Relaxed structures: P4/nmm LaOF(101) on R-3c Al2O3(0001)

2 cells of LaOF(101) on 3 of Al2O3(0001), with [1-1-1] along [10-10]; the film is strained by +1.3% and +0.7% in the plane and −0.8% along its normal. The learned potential PET-MAD placed the film on the substrate, for up to three pairs of terminations. DFT then relaxed up to 6 Å on each side of the interface, with the rest of the substrate held and the rest of the film rigid, and the same atoms of each slab alone.

The interface (48 Al, 24 F, 24 La and 96 O atoms), relaxed in r2SCAN+rVV10:
192
Lattice="0 8.2256 0 -7.1236 -4.1128 0 0 0 50.4" pbc="T T F"
Al -2.374 -1.37 7.427
Al -4.748 2.742 7.427
Al 0.001 2.742 7.427
O -6.32 -2.845 7.62
O -4.053 -1.332 7.619
O -6.249 0.062 7.62
O -1.5 0.062 7.62
O -3.945 1.268 7.62
O -6.427 2.781 7.619
O -1.678 2.781 7.619
O -3.874 4.175 7.62
O -1.571 5.381 7.62
Al -2.374 1.37 8.502
Al -4.749 5.483 8.502
Al 0 5.483 8.502
Al -4.749 0 8.766
Al 0 0 8.766
Al -2.374 4.112 8.766
O -5.489 -1.463 9.766
O -3.112 0.089 9.766
O -5.646 1.371 9.767
O -0.896 1.371 9.767
O -3.115 2.649 9.766
O -5.486 4.202 9.766
O -0.737 4.202 9.766
O -3.271 5.484 9.767
O -0.74 6.762 9.766
Al -4.749 2.741 10.641
Al 0 2.741 10.641
Al -2.374 6.854 10.641
Al -4.749 -2.742 11.098
Al -2.375 1.371 11.098
Al 0 5.484 11.098
O -6.396 -2.631 11.943
O -3.829 -1.371 11.943
O -6.396 -0.111 11.943
O -1.647 -0.111 11.943
O -4.022 1.482 11.943
O -6.203 2.742 11.943
O -1.454 2.742 11.943
O -4.022 4.001 11.943
O -1.647 5.595 11.943
Al -4.749 0 12.781
Al 0 0 12.781
Al -2.374 4.113 12.781
Al -2.374 -1.371 13.264
Al -4.749 2.742 13.264
Al 0 2.742 13.264
O -5.476 -1.259 14.102
O -3.295 0 14.102
O -5.476 1.26 14.102
O -0.727 1.259 14.102
O -3.102 2.853 14.102
O -5.669 4.113 14.102
O -0.92 4.113 14.102
O -3.102 5.372 14.102
O -0.727 6.966 14.102
Al -4.749 -2.742 14.94
Al -2.374 1.371 14.94
Al 0 5.484 14.94
Al -4.749 0 15.423
Al 0 0 15.423
Al -2.374 4.113 15.423
O -6.203 -2.742 16.261
O -4.022 -1.482 16.261
O -6.396 0.111 16.261
O -1.647 0.111 16.261
O -3.829 1.371 16.261
O -6.396 2.63 16.261
O -1.647 2.631 16.261
O -4.022 4.224 16.261
O -1.454 5.484 16.261
Al -2.374 -1.371 17.099
Al -4.749 2.742 17.099
Al 0 2.742 17.099
Al -4.749 -2.742 17.581
Al -2.374 1.371 17.581
Al 0 5.484 17.581
O -5.669 -1.371 18.42
O -3.102 -0.111 18.42
O -5.476 1.482 18.42
O -0.727 1.482 18.42
O -3.295 2.742 18.42
O -5.476 4.001 18.42
O -0.727 4.001 18.42
O -3.102 5.595 18.42
O -0.92 6.855 18.42
Al -4.759 0.007 19.241
Al -2.367 4.114 19.247
Al 0 8.216 19.278
Al -7.116 -1.384 19.742
Al -2.383 -1.368 19.733
Al -4.748 2.751 19.739
O -4.013 -1.294 20.633
O -6.212 -0.011 20.55
O -1.467 0.014 20.606
O -4.002 1.273 20.566
O -6.393 2.849 20.586
O -1.644 2.829 20.563
O -3.855 4.12 20.625
O -1.646 5.393 20.56
O -6.372 -2.84 20.67
Al -2.363 1.387 21.524
Al -0.014 5.486 21.542
Al -4.743 5.461 21.682
Al -4.773 -0.02 21.801
Al -2.377 4.134 21.825
Al -7.083 4.104 21.91
O -5.669 1.26 22.646
O -0.813 4.237 22.646
O -3.207 0.172 22.731
O -3.001 2.706 22.741
O -0.707 6.813 22.734
O -5.451 -1.385 22.85
O -0.853 1.312 22.836
O -3.215 5.437 22.798
O -5.505 4.114 22.869
Al -2.383 -1.304 23.037
Al -4.689 2.575 23.126
Al -0.034 2.819 23.201
F -2.353 -0.982 24.803
O -4.464 1.973 24.79
O -0.301 3.1 24.964
La -2.142 1.575 25.156
La -5.296 -0.171 25.5
La -1.69 5.152 25.825
F -4.35 -2.373 26.021
La -5.407 3.667 25.986
O -6.626 1.52 26.46
O -2.935 3.4 26.5
F -0.346 0.641 26.569
F -3.364 0.279 26.842
F -5.629 -0.64 28.041
O -1.861 5.578 28.102
O -5.41 3.517 28.239
F -1.891 1.558 28.653
La -6.718 1.613 28.898
La -3.122 3.647 28.938
La -6.604 -2.776 29.131
La -2.984 -0.704 29.104
F -4.258 1.459 29.831
F -0.696 3.515 29.831
O -4.263 5.584 29.829
O -0.701 7.641 29.829
O -6.62 -2.67 31.496
O -3.058 -0.613 31.496
F -6.627 1.451 31.493
F -3.066 3.508 31.493
La -4.33 5.714 32.209
La -0.768 7.77 32.209
La -4.161 1.287 32.412
La -0.599 3.344 32.412
O -5.434 -0.612 33.127
O -1.873 1.444 33.127
F -5.429 3.488 33.128
F -1.868 5.544 33.128
O -4.23 1.416 34.793
O -0.668 3.472 34.793
F -4.237 5.537 34.79
F -0.675 7.593 34.79
La -5.501 -0.482 35.506
La -1.939 1.574 35.506
La -5.333 3.317 35.709
La -1.771 5.373 35.709
F -6.601 -2.708 36.425
F -3.039 -0.652 36.425
O -6.606 1.417 36.424
O -3.044 3.474 36.424
F -5.409 -0.659 38.088
F -1.847 1.397 38.088
O -5.402 3.445 38.09
O -1.84 5.502 38.09
La -6.68 1.541 38.807
La -3.118 3.597 38.807
La -6.504 -2.875 39.011
La -2.942 -0.819 39.011
O -4.221 5.511 39.739
O -0.659 7.567 39.739
F -4.204 1.367 39.755
F -0.642 3.423 39.755
F -6.574 1.357 41.319
F -3.012 3.413 41.319
O -6.579 -2.746 41.36
O -3.018 -0.689 41.36
La -4.293 5.631 42.099
La -0.731 7.687 42.099
La -4.091 1.18 42.289
La -0.529 3.237 42.289
O -5.395 -0.685 42.955
O -1.833 1.372 42.955
F -5.367 3.377 42.956
F -1.805 5.434 42.956

The strained slab of P4/nmm LaOF(101) alone (24 F, 24 La and 24 O atoms), relaxed in r2SCAN+rVV10:
72
Lattice="0 8.2256 0 -7.1236 -4.1128 0 0 0 32" pbc="T T F"
O -4.273 1.469 7.034
O -0.711 3.526 7.035
F -4.313 5.652 7.027
F -0.751 7.708 7.028
La -5.573 -0.391 7.685
La -2.012 1.666 7.685
La -5.382 3.39 7.876
La -1.82 5.446 7.876
F -6.655 -2.629 8.635
F -3.094 -0.573 8.635
O -6.657 1.486 8.601
O -3.096 3.543 8.601
F -5.467 -0.576 10.201
F -1.905 1.48 10.201
O -5.452 3.511 10.231
O -1.89 5.568 10.231
La -6.729 1.609 10.958
La -3.167 3.666 10.958
La -6.557 -2.798 11.152
La -2.995 -0.742 11.152
F -4.265 1.452 11.873
F -0.703 3.508 11.873
O -4.27 5.577 11.872
O -0.708 7.634 11.872
O -6.627 -2.677 13.538
O -3.065 -0.62 13.538
F -6.634 1.444 13.536
F -3.072 3.501 13.536
La -4.337 5.707 14.251
La -0.775 7.763 14.251
La -4.168 1.28 14.454
La -0.606 3.337 14.454
O -5.441 -0.619 15.169
O -1.879 1.437 15.169
F -5.436 3.481 15.17
F -1.875 5.537 15.17
O -4.237 1.409 16.835
O -0.675 3.465 16.835
F -4.244 5.53 16.833
F -0.682 7.586 16.833
La -5.508 -0.489 17.548
La -1.946 1.567 17.548
La -5.34 3.309 17.751
La -1.778 5.366 17.751
F -6.608 -2.715 18.468
F -3.046 -0.659 18.468
O -6.613 1.41 18.466
O -3.051 3.466 18.466
F -5.416 -0.666 20.13
F -1.854 1.39 20.13
O -5.409 3.438 20.132
O -1.847 5.495 20.132
La -6.687 1.534 20.849
La -3.125 3.59 20.849
La -6.511 -2.882 21.053
La -2.949 -0.826 21.053
F -4.211 1.36 21.798
F -0.649 3.416 21.798
O -4.228 5.503 21.781
O -0.666 7.56 21.781
O -6.586 -2.753 23.402
O -3.025 -0.697 23.402
F -6.581 1.35 23.361
F -3.019 3.406 23.361
La -4.3 5.623 24.142
La -0.738 7.68 24.142
La -4.098 1.173 24.332
La -0.536 3.23 24.332
O -5.402 -0.692 24.997
O -1.84 1.365 24.997
F -5.373 3.37 24.998
F -1.812 5.427 24.998
